Relaxed crystal structures

Sr2Ti3O8 (Cmmm), relaxed in HSE06:
{"group": "Cmmm", "cell": {"a": 3.906, "b": 20.046, "c": 3.838}, "sites": [["Sr", "4j", 0, 0.4014, 0.5], ["Ti", "2a", 0, 0, 0], ["Ti", "4i", 0, 0.1937, 0], ["O", "2b", 0.5, 0, 0], ["O", "2d", 0, 0, 0.5], ["O", "4i", 0, 0.0976, 0], ["O", "4i", 0, 0.295, 0], ["O", "4j", 0, 0.1848, 0.5]]}

Sr2Ti3O8 (Cmm2), relaxed in HSE06:
{"group": "Cmm2", "cell": {"a": 3.892, "b": 19.893, "c": 3.968}, "sites": [["Sr", "4e", 0, 0.4014, 0.51], ["Ti", "2a", 0, 0, 0.01], ["Ti", "4e", 0, 0.1934, 0.0266], ["O", "2b", 0, 0.5, 0.9726], ["O", "2a", 0, 0, 0.4684], ["O", "4e", 0, 0.0975, 0.9678], ["O", "4e", 0, 0.2953, 0.9788], ["O", "4e", 0, 0.1846, 0.4642]]}
